Relaxed structures: MgY on amorphous HfSiO4

The learned potential PET-MAD made the oxide and the electrode by melting and quenching. DFT then relaxed the atoms toward forces of 0.1 eV/Å.

A periodic stack of oxide and electrode (Hf19Mg22O76Si19Y21), relaxed in r2SCAN:
157
Lattice="10.5 0 0 0 10.5 0 0 0 26.9447" pbc="T T T"
O 7.106 7.72 0.177
O 0.597 1.485 0.381
Si 9.668 2.325 0.389
O 6.549 3.036 0.408
O 1.76 9.533 0.63
O 5.47 9.808 0.57
O 3.919 7.131 1.04
Hf 5.453 1.49 1.093
Hf 10.14 8.825 1.082
Si 6.796 8.983 1.143
O 8.274 9.693 1.238
O 0.111 6.946 1.287
O 5.884 5.437 1.601
O 3.449 1.565 1.681
O 8.983 2.454 1.856
Si 4.414 5.973 2.023
Hf 1.807 0.348 2.199
O 3.331 4.754 2.201
O 8.749 5.235 2.184
Hf 7.148 4.084 2.269
O 6.722 0.855 2.387
O 10.388 10.338 2.509
Si 9.86 6.316 2.591
O 5.37 2.917 2.736
O 6.518 8.441 2.653
Hf 8.572 0.71 3.031
O 9.061 7.747 3.011
Hf 3.506 3.067 3.131
O 2.444 9.486 3.437
O 4.53 6.662 3.474
O 1.804 1.778 3.731
O 0.375 5.945 3.766
Si 7.69 8.276 3.763
O 6.927 4.584 4.251
O 8.041 9.706 4.438
O 8.86 1.843 4.605
O 7.246 7.19 4.849
Si 4.014 6.75 4.968
Si 2.487 9.161 5.04
O 3.393 2.843 5.25
Si 2.241 1.66 5.332
Si 6.718 5.742 5.316
O 2.718 5.845 5.309
O 3.841 8.297 5.375
O 1.236 8.275 5.567
O 2.681 0.15 5.705
Hf 0.745 6.299 5.707
O 9.624 4.782 5.758
O 5.148 5.898 5.812
Hf 9.63 2.67 6.166
O 1.014 2.019 6.313
Mg 7.898 10.414 6.533
O 7.377 5.576 6.819
Y 3.46 4.452 7.06
Si 8.94 5.229 7.185
O 9.891 6.536 7.508
O 8.934 3.791 7.921
Mg 1.245 1.68 8.477
Mg 6.329 6.331 8.469
Mg 1.018 5.365 8.801
Mg 4.546 1.979 9.001
Y 8.152 1.963 9.139
Y 9.555 8.353 9.092
Mg 3.589 6.888 9.395
Y 6.028 9.435 9.353
Mg 2.748 9.771 10.241
Y 5.385 4.5 10.989
Y 2.15 3.376 11.067
Mg 9.568 4.589 11.084
Mg 7.608 6.91 11.21
Y 0.055 0.442 11.483
Y 1.39 7.001 11.77
Mg 7.669 9.991 11.764
Y 4.735 1.217 12.108
Y 4.75 8.041 12.342
Y 7.928 2.518 13.022
Mg 9.345 8.172 13.321
Mg 2.339 9.845 13.547
Mg 3.473 5.119 13.739
Mg 0.05 4.843 14.147
Mg 6.832 5.806 14.071
Mg 1.873 2.285 14.25
Y 6.408 10.011 14.627
Y 9.859 0.379 15.28
Y 5.215 2.687 15.396
Mg 4.392 7.534 15.624
Y 1.191 7.656 15.622
Mg 8.508 3.503 16.202
Mg 8.319 7.851 16.167
Y 3.056 0.139 16.678
Y 2.493 4.323 16.819
Y 6.01 5.479 17.459
Y 7.111 0.647 17.713
Mg 10.069 5.677 17.681
Mg 0.243 2.239 18.044
Y 10.376 9.436 18.363
Mg 2.449 7.164 18.48
O 6.26 6.72 19.181
O 6.924 9.551 19.387
Y 4.346 2.825 19.485
Si 6.701 8.052 20.005
O 2.585 6.92 20.565
Hf 4.561 6.328 20.712
O 8.138 7.668 20.704
O 10.282 9.362 20.714
O 4.716 0.873 20.761
O 5.416 4.397 20.799
Hf 6.766 0.523 20.95
O 5.415 8.087 20.988
O 10.491 6.798 21.292
Si 9.53 8.065 21.347
O 2.206 0.182 21.652
O 6.885 2.351 21.679
O 1.523 4.768 21.729
Si 1.514 6.356 21.655
Si 3.556 1.008 21.913
O 3.172 2.594 21.917
Si 6.347 3.868 22.026
O 0.3 2.153 22.151
O 7.827 4.503 22.21
Hf 0.323 0.14 22.337
O 7.025 9.627 22.322
Hf 8.867 2.759 22.532
O 4.339 6.114 22.655
O 9.385 8.594 22.963
Hf 1.703 3.392 23.107
O 1.785 6.95 23.159
O 4.309 0.663 23.348
O 5.566 3.674 23.419
Si 7.8 8.967 23.525
O 1.19 9.608 23.927
O 10.041 3.849 23.955
O 7.313 7.539 24.032
O 7.764 2.219 24.29
O 10.092 0.948 24.412
Hf 3.549 6.143 24.408
O 2.479 4.545 24.506
O 2.268 1.775 24.593
Hf 0.606 7.743 24.648
Si 3.764 1.117 24.794
O 7.865 10.015 24.769
Si 8.565 0.957 24.959
O 10.035 6.169 25.23
Hf 6.196 3.455 25.274
Si 9.471 4.665 25.259
O 4.841 7.71 25.338
O 7.803 4.857 25.357
O 5.163 5.18 25.52
Hf 6.584 6.665 25.597
O 2.296 7.466 25.639
Hf 1.163 0.207 25.672
O 4.875 1.874 25.725
O 3.274 10.361 25.718
O 10.296 9.079 26.048
O 8.641 1.329 26.522
O 9.834 3.75 26.575
Hf 3.67 8.556 26.703

A periodic stack of oxide and electrode (Hf19Mg22O76Si19Y21), relaxed in r2SCAN:
157
Lattice="10.5 0 0 0 10.5 0 0 0 26.4215" pbc="T T T"
O 8.393 0.49 0.239
O 3.306 4.713 0.321
O 2.049 9.779 0.288
O 0.879 3.728 0.365
O 0.975 7.009 0.351
O 4.694 0.06 0.681
O 3.029 2.06 0.765
Si 2.36 3.579 0.944
Hf 4.875 8.577 1.128
Hf 0.47 8.903 1.092
O 6.735 8.232 1.152
Hf 8.022 6.773 1.452
Si 9.016 1.053 1.613
O 9.197 2.657 1.57
O 3.253 7.23 1.623
O 10.42 0.287 1.934
O 9.192 5.097 1.95
O 6.491 5.612 2.04
O 5.368 3.113 2.104
Hf 4.478 1.391 2.199
O 9.287 8.12 2.455
O 2.397 3.724 2.563
O 7.996 0.826 2.823
Si 5.997 4.361 2.929
O 1.601 8.918 2.958
Si 2.872 7.888 3.051
O 4.216 8.812 3.228
O 3.023 0.847 3.4
Hf 9.284 3.777 3.436
O 5.631 0.541 3.777
O 7.255 3.738 3.769
Hf 1.038 0.326 3.899
O 0.534 2.368 3.885
Si 1.596 3.67 3.951
O 4.858 4.875 3.988
Si 7.22 0.298 4.147
O 0.499 4.843 4.124
O 2.551 6.763 4.145
Si 9.018 8.524 4.063
O 7.511 9.181 4.242
O 10.022 9.69 4.55
O 9.066 7.126 4.856
O 2.747 3.617 5.091
Hf 3.933 10.204 5.075
O 7.758 1.091 5.444
Si 4.107 4.481 5.357
O 9.032 4.088 5.467
O 2.011 0.23 5.612
Si 2.656 7.051 5.755
O 3.4 8.453 5.902
Hf 9.866 5.782 6.106
O 3.647 5.812 6.238
Y 7.241 3.157 6.272
O 5.131 3.815 6.394
O 1.194 6.867 6.434
O 4.868 0.533 6.492
Mg 8.843 0.299 7.14
Mg 7.696 7.704 7.502
Mg 1.637 0.297 7.581
Y 4.896 5.305 8.212
Y 5.479 0.48 8.525
Y 0.445 7.584 8.561
Mg 0.393 3.53 8.726
Si 5.496 7.977 8.887
Mg 8.105 2.327 9.293
Y 8.345 5.536 9.534
Y 10.431 0.169 10.227
Mg 2.801 2.048 10.233
Y 3.143 8.965 10.323
Mg 2.283 5.492 10.613
Mg 5.622 3.333 10.672
Y 7.366 8.907 10.841
Mg 5.27 6.503 11.259
Mg 7.74 1.682 12.046
Y 0.158 3.249 12.135
Y 10.284 7.416 12.145
Y 4.728 0.629 12.458
Mg 3.94 4.219 12.96
Mg 1.645 0.091 13.199
Y 7.324 4.944 13.248
Mg 3.23 7.54 13.248
Y 6.141 8.271 14.148
Y 9.024 10.245 14.087
Mg 1.283 5.409 14.274
Y 6.163 2.126 15.069
Mg 1.127 8.373 15.135
Mg 9.539 3.106 15.242
Y 2.593 2.52 15.314
Y 8.958 6.849 15.617
Y 4.277 5.563 16.031
Y 3.888 9.892 16.059
Y 0.496 0.608 16.927
Mg 7.453 10.392 16.998
Mg 0.81 4.721 17.224
Y 7.439 4.395 17.533
Mg 6.286 7.625 17.524
Mg 4.624 2.354 17.995
Mg 1.773 7.937 18.01
Mg 9.257 7.44 18.629
O 0.156 0.781 19.3
O 0.343 8.622 19.591
O 7.607 4.491 19.942
O 10.047 3.508 19.985
O 4.533 2.488 20.14
Si 0.328 2.139 20.313
O 9.623 6.235 20.273
O 1.912 2.373 20.413
Si 10.417 10.062 20.46
Si 9.075 4.72 20.582
Hf 5.666 4.111 20.675
O 8.916 9.484 20.816
Si 3.328 1.948 21.091
O 3.353 0.36 21.412
O 4.356 5.375 21.36
Hf 0.361 7.473 21.389
O 10.192 1.237 21.533
O 2.36 7.728 21.523
O 0.845 9.642 21.787
O 9.143 4.595 22.205
O 1.048 5.622 22.191
O 6.443 3.655 22.427
O 6.928 7.494 22.413
O 6.512 10.383 22.441
O 3.475 2.773 22.47
Hf 8.077 9.106 22.531
Hf 3.094 6.175 22.601
Hf 2.861 9.434 22.641
O 0.69 3.108 22.895
Si 0.064 4.563 23.01
O 9.718 7.761 23.05
O 4.333 7.845 23.073
Hf 0.364 1.254 23.546
Si 5.851 7.499 23.632
Si 5.963 10.398 23.947
O 9.048 10.479 23.872
Si 3.265 3.197 24.023
O 2.958 4.792 24.077
O 1.779 10.34 24.072
O 4.353 10.481 24.134
Hf 6.264 4.075 24.318
O 5.821 6.029 24.308
O 1.866 7.199 24.316
O 10.315 5.049 24.535
O 6.436 8.859 24.453
O 2.184 2.169 24.691
O 6.828 1.033 24.758
O 4.681 2.966 24.782
O 9.625 2.048 24.989
Hf 10.356 7.189 24.962
Si 8.431 0.911 25.105
O 7.71 3.737 25.556
Hf 3.067 0.564 25.703
O 4.31 7.777 25.856
O 9.864 8.834 25.909
O 8.824 6.256 26.132
Hf 2.815 6.509 26.076
Hf 9.46 4.189 26.417

A periodic stack of oxide and electrode (Hf19Mg22O76Si19Y21), relaxed in r2SCAN:
157
Lattice="10.5 0 0 0 10.5 0 0 0 26.7121" pbc="T T T"
O 8.209 4.897 0.085
O 3.232 5.853 0.418
O 5.219 10.133 0.394
Hf 0.696 2.744 0.533
Si 1.508 8.923 0.669
Hf 9.731 6.313 0.922
O 9.283 2.234 0.994
O 0.779 7.593 1.166
O 3.047 8.922 1.207
O 7.616 10.272 1.234
O 5.379 7.601 1.373
Si 4.62 9.073 1.448
O 0.778 10.241 1.365
O 8.368 7.346 1.791
Hf 4.355 6.004 1.939
O 6.993 2.718 2.01
O 1.792 2.88 2.15
O 4.41 3.82 2.301
O 10.315 4.989 2.377
O 3.901 1.329 2.803
Hf 7.435 8.755 2.78
Hf 8.441 1.34 2.94
Si 3.19 2.745 2.864
Si 5.94 3.506 2.945
Si 0.291 10.22 2.932
O 5.11 9.409 2.967
O 6.353 5.104 3.069
O 9.303 9.601 3.126
O 10.451 1.227 3.474
O 3.272 6.54 3.459
O 1.509 9.569 3.749
O 7.09 0.139 3.828
Si 10.289 5.271 3.947
Hf 5.131 0.552 4.211
O 6.926 7.401 4.218
O 5.719 2.627 4.264
O 0.723 6.561 4.325
O 2.998 3.257 4.4
O 8.763 5.473 4.411
Si 7.182 5.832 4.403
O 8.347 2.348 4.682
Si 2.277 6.75 4.729
O 0.502 4.057 4.857
Si 2.097 9.684 5.259
O 3.404 0.15 5.36
Si 2.031 3.968 5.472
O 2.53 8.118 5.545
O 6.508 5.047 5.637
O 2.646 5.472 5.762
Y 10.218 1.869 5.906
O 5.687 0.889 6.225
Hf 6.894 2.656 6.242
O 0.972 10.343 6.211
O 1.969 2.968 6.734
Hf 3.806 1.716 7.052
O 4.971 3.353 7.073
Y 4.968 5.545 7.164
Mg 8.829 7.649 7.777
Mg 8.739 4.526 7.862
Y 6.283 10.214 8.154
Y 0.927 9.961 8.412
Y 8.794 1.662 9.141
Y 1.29 3.108 9.146
Y 5.844 3.114 9.46
Mg 6.538 6.536 9.727
Mg 0.887 6.635 9.68
Mg 3.575 0.987 9.887
Y 3.726 8.288 10.346
Mg 9.018 4.872 10.644
Y 8.898 8.855 10.631
Mg 3.674 5.11 10.766
Mg 0.99 0.597 11.588
Y 6.227 0.413 11.942
Mg 9.129 2.431 12.448
Mg 6.332 7.76 12.486
Mg 1.128 8.051 12.549
Mg 6.548 4.531 12.69
Y 1.102 4.733 12.671
Mg 9.014 6.536 13.114
Y 3.664 2.67 13.229
Mg 3.31 9.771 13.548
Y 8.953 9.727 13.683
Y 3.835 6.383 14.078
Mg 5.884 9.421 14.935
Y 0.689 1.136 14.956
Y 7.125 2.091 15.059
Mg 9.498 4.331 15.142
Mg 7.359 6.875 15.602
Y 0.488 7.352 16.116
Y 2.118 4.158 16.173
Y 4.081 1.116 16.384
Mg 5.447 4.59 16.547
Mg 3.783 8.068 16.925
Y 8.419 9.899 16.882
Mg 9.985 2.394 17.688
Mg 1.379 10.183 17.748
Mg 6.974 2.342 18.185
Y 8.789 5.388 18.202
O 0.143 6.689 18.309
Si 0.085 6.969 19.909
O 10.497 8.547 20.229
O 9.186 6.176 20.323
O 5.764 10.035 20.744
O 3.082 0.592 20.761
O 1.249 6.355 20.891
O 8.426 9.963 20.931
O 0.465 0.355 21.143
O 3.699 8.47 21.055
O 1.47 2.79 21.232
Si 4.192 9.985 21.264
Si 9.973 9.599 21.354
Si 1.772 1.24 21.505
Si 7.049 9.401 21.56
O 6.525 4.844 21.829
O 7.067 7.801 21.88
Hf 0.878 4.568 21.985
O 2.998 5.022 22.01
Hf 8.094 5.907 22.136
O 9.332 3.905 22.205
Hf 2.988 7.112 22.324
O 4.95 2.583 22.742
Hf 4.791 4.512 22.72
O 7.473 1.928 22.765
O 9.931 8.961 22.838
O 4.338 10.405 22.847
O 10.123 6.125 23.146
O 6.803 9.847 23.132
O 1.969 1.135 23.199
Si 8.762 2.723 23.187
O 4.742 6.65 23.183
O 2.113 8.776 23.204
O 10 1.702 23.411
Hf 5.886 1.147 23.672
O 1.235 3.682 23.895
Hf 6.182 8.026 24.03
Si 0.915 2.074 24.078
Hf 0.447 7.829 24.137
O 7.422 6.432 24.185
O 2.05 6.471 24.244
Hf 3.074 9.994 24.499
O 8.504 3.333 24.732
O 4.034 4.195 24.667
Hf 8.989 5.407 24.859
O 4.466 8.762 24.856
O 4.207 1.381 25.064
O 6.974 1.057 25.636
O 0.946 1.605 25.608
Hf 2.32 5.031 25.57
Si 4.214 2.887 25.715
O 9.867 7.091 25.685
O 7.051 8.877 25.653
O 1.544 9.127 25.746
O 5.628 3.235 26.405
O 0.479 4.569 26.404
O 2.83 3.152 26.512
Si 6.781 10.184 26.547
Hf 7.622 2.992 26.649

A periodic stack of oxide and electrode (Hf19Mg22O76Si19Y21), relaxed in r2SCAN:
157
Lattice="10.5 0 0 0 10.5 0 0 0 26.4019" pbc="T T T"
O 3.476 3.614 0.129
Si 10.193 2.148 0.256
O 8.587 2.204 0.289
O 0.283 0.629 0.39
O 1.491 5.203 0.356
O 3.185 0.085 0.703
Hf 4.525 1.91 0.75
O 9.704 7.098 0.747
O 6.151 2.993 0.834
O 6.978 7.639 1.092
Si 7.686 3.139 1.267
O 8.185 4.654 1.276
O 3.476 6.347 1.523
Hf 1.053 6.785 1.526
O 9.155 9.54 1.549
O 0.228 2.945 1.569
Hf 1.998 3.826 1.798
O 1.353 9.126 1.809
Si 0.06 10.238 1.758
O 5.649 0.706 2.092
Si 2.892 9.766 2.108
O 4.149 8.788 2.208
Hf 8.383 6.382 2.255
O 3.502 2.426 2.421
O 7.834 2.318 2.761
O 0.13 0.66 3.053
Si 3.687 6.393 3.141
Si 6.482 1.474 3.242
O 10.225 6.376 3.152
Hf 5.752 8.751 3.398
O 3.413 4.834 3.564
O 2.271 7.06 3.648
O 2.716 10.478 3.563
O 5.123 6.89 3.657
O 7.801 7.984 3.688
O 1.478 3.318 3.84
O 7.701 5.236 3.794
O 6.916 0.13 4.111
Hf 10.216 2.239 4.128
O 5.651 2.448 4.224
Hf 1.159 5.375 4.301
Hf 3.63 2.971 4.414
O 4.652 9.37 4.902
O 9.819 4.247 5.017
Si 8.653 8.103 5.109
Si 3.314 10.254 5.082
Si 8.395 5.112 5.213
O 10.07 8.84 5.202
O 9.003 0.925 5.296
Si 7.608 0.176 5.623
O 3.657 1.272 5.631
O 0.754 1.801 5.753
O 8.737 6.617 5.783
O 4.479 4.013 5.926
O 7.65 9.091 6.015
O 1.86 4.879 6.166
O 2.242 9.75 6.215
O 7.574 4.305 6.356
Hf 0.209 10.427 6.39
O 6.767 1.081 6.636
Hf 6.044 3.002 6.612
Y 0.502 3.467 7.345
Y 3.541 5.049 7.652
Y 3.246 1.175 7.929
Y 2.051 8.525 8.449
Mg 7.941 1.246 8.489
Mg 7.937 4.657 8.456
Y 8.883 8.315 8.94
Mg 5.237 8.781 8.949
Mg 5.504 3.002 9.598
Y 0.291 0.715 9.748
Mg 2.438 3.382 10.218
Y 10.457 5.475 10.471
Y 6.335 6.34 10.834
Mg 7.13 10.238 11.056
Mg 0.699 8.464 11.326
Y 3.573 0.107 11.357
Y 8.274 3.03 11.428
Mg 3.055 6.614 11.668
Mg 8.645 7.817 12.386
Y 4.573 3.732 12.714
Mg 1.186 2.674 12.891
Mg 9.814 0.144 13.084
Mg 6.586 1.369 13.701
Y 5.556 8.531 13.744
Y 0.407 5.785 14.036
Y 7.326 5.346 14.138
Y 2.006 8.824 14.1
Y 3.549 1.261 14.956
Mg 3.742 5.915 15.04
Y 9.217 2.54 15.274
Mg 9.052 8.387 15.31
Mg 0.751 0.177 16.39
Y 5.73 3.533 16.402
Mg 1.71 3.745 16.393
Mg 6.558 0.034 16.462
Mg 6.039 7.044 16.84
Mg 1.525 7.138 16.928
Mg 3.782 9.231 17.043
Y 9.131 5.37 17.084
Mg 3.415 1.887 18.305
Y 0.31 2.141 19.182
Y 2.493 5.078 19.354
O 10.053 8.336 19.39
Si 1.08 7.656 19.697
O 4.323 3.312 19.819
O 6.177 1.364 19.93
O 7.856 9.779 19.97
Mg 3.176 10.06 20.139
Si 9.403 9.473 20.341
O 10.324 0.312 20.512
O 1.083 3.662 20.603
O 0.768 6.277 20.635
Si 6.654 0.051 20.744
Si 5.567 2.689 20.691
O 1.742 8.778 20.788
O 5.302 9.566 20.901
O 6.852 3.61 21.069
Hf 2.829 2.622 21.502
O 3.219 4.958 21.72
O 2.424 0.676 21.892
O 9.591 8.863 21.888
O 4.765 2.235 22.047
O 4.384 7.366 22.015
Hf 0.369 4.986 22.13
O 7.123 0.418 22.235
Si 5.391 8.61 22.255
Hf 0.938 9.98 22.347
O 6.89 8.089 22.429
O 8.847 5.767 22.553
Si 4.213 5.854 22.623
Hf 7.382 4.182 22.842
O 9.529 3.429 22.909
O 5.633 5.226 23.048
O 1.498 3.302 23.083
Hf 8.622 7.637 23.228
O 0.114 0.95 23.405
O 0.829 6.485 23.483
O 4.952 9.599 23.495
Si 0.167 2.525 23.683
O 2.214 8.879 23.786
O 7.025 2.703 24.044
O 3.331 6.256 24.042
Hf 6.462 0.818 24.071
Si 1.959 7.306 24.26
O 9.769 8.552 24.598
O 7.443 7.34 25.04
Hf 3.779 9.605 25.209
O 4.738 0.899 25.289
O 0.207 2.789 25.28
O 7.531 10.216 25.265
O 5.003 8.288 25.846
O 2.199 7.473 25.863
Hf 3.51 5.559 26.097
O 5.497 5.758 26.076
Si 6.193 7.188 26.104
Hf 8.626 8.761 26.169

A periodic stack of oxide and electrode (Hf19Mg22O76Si19Y21), relaxed in r2SCAN:
157
Lattice="10.5 0 0 0 10.5 0 0 0 27.0597" pbc="T T T"
O 3.857 0.657 0.034
Hf 3.584 6.613 0.01
Hf 8.25 6.332 0.136
O 1.212 9.76 0.521
O 9.992 2.717 0.585
O 4.424 8.421 0.595
O 6.768 5.018 1.029
Si 5.585 3.886 1.052
O 4.112 4.684 1.23
O 9.123 10.401 1.268
O 7.527 7.597 1.703
Hf 0.708 6.697 1.824
O 9.397 5.762 1.923
O 2.935 6.694 2.088
Si 1.529 9.828 2.095
O 5.783 10.104 2.094
Hf 9.776 1.766 2.218
Si 4.545 9.062 2.171
O 5.721 2.888 2.303
Hf 7.649 9.516 2.351
Si 3.126 5.119 2.507
O 3.09 9.718 2.471
O 1.565 4.698 2.552
O 0.94 0.713 2.795
O 7.901 1.427 2.85
O 0.729 8.54 2.797
Hf 7.63 5.951 3.198
Si 6.88 2.583 3.405
O 4.971 8.041 3.351
O 7.651 3.993 3.572
O 10.355 2.898 3.808
O 3.932 4.662 3.818
O 8.471 8.87 3.968
Hf 0.3 5.136 4.281
O 3.117 1.616 4.474
O 9.072 6.2 4.604
O 6.243 1.937 4.724
O 6.418 6.357 4.735
Hf 1.21 1.756 4.801
Hf 10.179 8.248 4.809
O 1.853 3.965 5.281
O 0.266 10.342 5.269
Si 3.401 4.478 5.369
O 0.994 6.666 5.421
Hf 4.947 7.597 5.35
O 4.306 9.779 5.468
Hf 4.62 1.44 5.643
O 3.659 5.981 5.975
O 4.271 3.413 6.252
Y 7.849 6.47 6.579
O 9.434 8.07 6.646
O 1.205 1.531 6.851
O 1.851 9.362 6.921
Si 3.45 9.688 6.876
Si 0.454 10.491 7.004
O 4.01 8.216 7.326
Y 2.066 6.898 7.356
O 3.779 0.667 7.472
Mg 5.166 4.456 7.969
Y 2.474 2.183 8.74
Y 9.253 8.809 8.728
Mg 7.949 2.559 8.812
Y 5.621 8.086 8.938
Mg 0.142 5.171 9.604
Y 7.358 5.587 10.21
Y 3.461 5.527 10.586
Mg 1.685 8.184 10.717
Mg 5.288 2.748 10.762
Mg 0.372 0.47 10.902
Mg 3.861 10.347 11.122
Y 7.402 0.096 11.167
Y 9.109 3.13 11.984
Mg 2.198 2.862 12.069
Mg 9.387 8.23 12.231
Y 5.78 7.838 12.497
Mg 0.66 5.594 12.704
Mg 5.44 0.904 13.565
Y 4.804 4.603 13.578
Mg 2.808 7.408 13.632
Mg 9.448 0.571 13.673
Mg 8.301 5.741 13.822
Y 2.06 0.214 14.026
Mg 7.477 9.306 14.715
Y 0.675 3.288 15.11
Mg 0.172 8.027 15.225
Y 7.556 2.794 15.476
Mg 4.062 2.389 15.699
Y 4.214 9.224 16.125
Y 6.263 6.229 16.332
Mg 10.176 0.361 16.526
Mg 9.423 5.526 16.703
Mg 2.802 5.898 16.706
Y 8.126 8.597 17.68
Mg 6.098 0.794 17.853
Y 2.277 1.397 18.064
Mg 1.621 8.696 18.178
Y 5.024 3.901 18.465
Y 8.962 2.608 18.621
Y 5 7.749 19.247
O 9.148 7.369 19.265
Hf 7.558 5.89 19.499
O 8.805 4.34 20.057
O 5.721 5.227 20.134
O 0.656 8.998 20.084
O 1.971 1.416 20.441
Si 9.924 8.035 20.509
O 3.679 3.476 20.731
O 6.905 7.491 20.726
Hf 0.244 0.426 20.805
O 9.601 2.127 20.953
O 8.911 9.127 21.248
Si 3.081 2.139 21.443
Si 9.379 3.679 21.44
Hf 4.129 5.412 21.418
O 2.259 6.035 21.576
O 10.233 6.879 21.559
O 4.222 1.06 21.79
Si 7.435 8.573 21.814
O 6.357 9.74 21.814
O 0.267 4.356 21.883
Si 0.818 5.861 22.204
O 8.295 3.936 22.607
O 0.577 0.083 22.718
O 2.363 2.413 22.88
O 6.844 1.833 22.995
O 5.104 6.21 22.987
Hf 5.515 0.458 23.08
O 7.673 8.111 23.356
Si 7.363 3.178 23.704
O 3.499 4.501 23.766
O 0.815 6.197 23.779
Si 2.49 3.303 24.222
O 6.121 4.097 24.172
Si 4.936 5.203 24.23
Si 0.962 10.349 24.262
O 2.562 10.3 24.517
O 1.004 3.671 24.66
O 5.583 9.097 24.668
Si 7.118 8.475 24.854
O 0.362 8.899 24.852
O 5.005 1.021 24.964
O 8.279 2.841 24.985
O 0.127 0.825 25.317
Hf 0.768 6.982 25.521
O 3.133 2.711 25.578
O 8.077 9.55 25.616
O 4.728 5.739 25.731
O 2.738 7.831 25.715
Hf 9.966 3.347 25.788
O 7.175 7.139 25.763
Hf 3.9 9.617 25.816
O 9.585 5.298 26.044
Si 4.376 1.885 26.18
Hf 9.86 9.811 26.522
O 5.43 2.94 26.818
O 1.662 5.943 27.037
O 9.918 7.7 27.048

A periodic stack of oxide and electrode (Hf19Mg22O76Si19Y21), relaxed in r2SCAN:
157
Lattice="10.5 0 0 0 10.5 0 0 0 26.1152" pbc="T T T"
Si 3.314 3.829 0.036
O 6.915 5.027 0.083
Si 6.092 6.444 0.135
O 2.995 8.095 0.127
Si 6.507 3.457 0.163
Si 2.52 9.639 0.287
O 10.232 5.577 0.647
O 6.977 7.674 0.629
O 6.332 -0.001 0.874
Si 3.298 6.678 0.901
O 3.635 0.043 1.022
Si 10.027 9.938 1.018
O 4.867 6.404 1.212
O 1.177 9.838 1.234
O 7.147 2.865 1.518
O 2.897 3.336 1.519
O 9.206 8.768 1.708
Si 4.998 0.123 1.907
O 9.73 0.788 1.879
O 2.424 6.681 2.218
Hf 7.273 8.863 2.202
O 10.439 2.986 2.313
Hf 10.402 4.949 2.555
Hf 8.493 2.353 2.827
O 5.224 9.294 2.832
O 4.967 1.39 2.873
Si 2.863 3.528 3.111
O 7.726 0.261 3.344
Hf 0.769 1.072 3.268
O 1.722 4.601 3.479
O 8.742 4.294 3.606
O 2.478 2.055 3.768
O 7.174 7.744 3.787
O 4.251 3.83 3.88
O 0.119 6.552 3.903
Hf 2.377 6.69 4.227
O 2.754 8.632 4.326
O 4.49 6.797 4.415
O 0.698 10.1 4.432
O 10.024 1.909 4.658
O 7.358 2.323 4.72
Hf 4.419 1.718 4.815
Si 7.352 0.653 4.873
Hf 4.67 8.785 5.023
O 5.866 0.184 5.265
O 6.951 5.563 5.332
Si 7.309 7.179 5.285
Si 10.179 6.69 5.474
O 3.412 0.183 5.579
Hf 4.789 5.097 5.561
O 8.827 7.522 5.742
Hf 8.365 4.011 5.751
O 2.819 5.43 5.808
O 8.496 0.204 5.928
O 9.912 5.2 6.048
O 1.016 7.455 6.05
Hf 1.825 9.526 6.043
Si 9.751 1.229 6.165
O 6.234 7.931 6.25
O 4.705 3.082 6.272
O 0.531 0.578 6.917
O 9.14 2.518 6.988
Y 2.436 6.453 7.724
Y 4.724 3.497 8.438
Y 5.842 7.196 8.46
Y 1.103 0.717 9.149
Mg 8.853 5.88 9.052
Y 8.319 2.614 9.165
Mg 5.726 0.56 9.508
Mg 3.32 9.035 9.57
Mg 1.231 4.125 10.018
Mg 8.529 9.97 10.426
Y 0.514 7.575 10.713
Mg 6.354 4.635 11.068
Y 3.621 6.251 11.521
Y 3.608 2.263 11.812
Mg 10.296 1.839 11.904
Mg 9.251 4.67 11.869
Mg 7.842 7.31 11.909
Mg 7.089 2.03 12.428
Y 5.496 9.387 12.419
Y 1.903 9.565 12.797
Mg 1.462 4.414 13.218
Mg 6.076 5.651 13.87
Y 8.962 10.088 14.011
Y 10.329 6.927 14.179
Mg 3.564 7.315 14.713
Y 1.095 1.656 14.9
Y 8.619 3.799 14.944
Mg 3.935 0.014 15.109
Y 3.88 3.669 15.382
Mg 6.596 1.25 15.626
Y 6.662 8.282 15.759
Mg 1.157 9.253 16.309
Mg 0.695 3.918 17.143
Mg 2.095 6.499 17.177
Y 9.293 6.771 17.488
Mg 9.575 1.135 17.66
Si 8.425 4.088 17.767
Y 5.893 5.517 17.768
Y 2.787 1.293 17.903
Mg 4.015 8.638 17.926
Mg 6.37 2.494 18.614
Mg 3.059 4.32 18.844
O 8.531 2.559 18.851
O 9.829 0.304 19.628
O 9.071 7.517 19.558
Hf 9.893 3.591 19.978
O 2.261 1.044 20.149
O 6.109 5.974 20.102
Y 6.84 7.942 20.074
Y 1.103 9.583 20.157
O 5.998 2.212 20.67
O 3.525 3.435 20.709
O 7.44 10.458 20.797
Si 9.643 6.855 20.922
Si 8.998 0.536 20.987
Hf 5.434 4.343 21.041
O 9.61 5.264 21.064
Si 2.46 2.299 21.16
O 0.66 7.422 21.205
Si 6.238 0.87 21.519
O 8.957 2.118 21.482
O 1.053 3.118 21.502
O 4.946 10.433 21.735
O 8.606 7.632 21.953
O 9.773 10.137 22.087
O 6.933 4.143 22.428
O 4.405 5.585 22.435
O 1.789 9.455 22.418
O 6.247 7.536 22.572
O 2.784 1.689 22.673
Hf 1.769 7.272 22.885
O 6.917 1.214 23.001
Hf 3.536 10.3 23.14
Hf 8.134 2.955 23.24
O 3.699 7.973 23.246
Si 4.919 6.853 23.267
Si 7.713 7.761 23.319
Hf 1.077 3.24 23.591
O 1.227 5.462 23.6
O 0.023 1.597 23.854
Hf 0.234 10.128 23.867
O 7.609 9.211 24.022
O 9.669 4.072 24.072
O 0.398 7.854 24.182
O 8.29 6.653 24.327
O 4.92 10.46 24.555
O 5.391 6.634 24.793
Hf 6.733 0.258 24.919
Hf 10.066 5.959 24.858
O 2.142 10.176 24.898
O 2.398 3.123 25.045
O 7.189 2.473 25.114
O 9.665 10.133 25.579
O 4.896 3.414 26.027
O 2.951 5.424 26.019
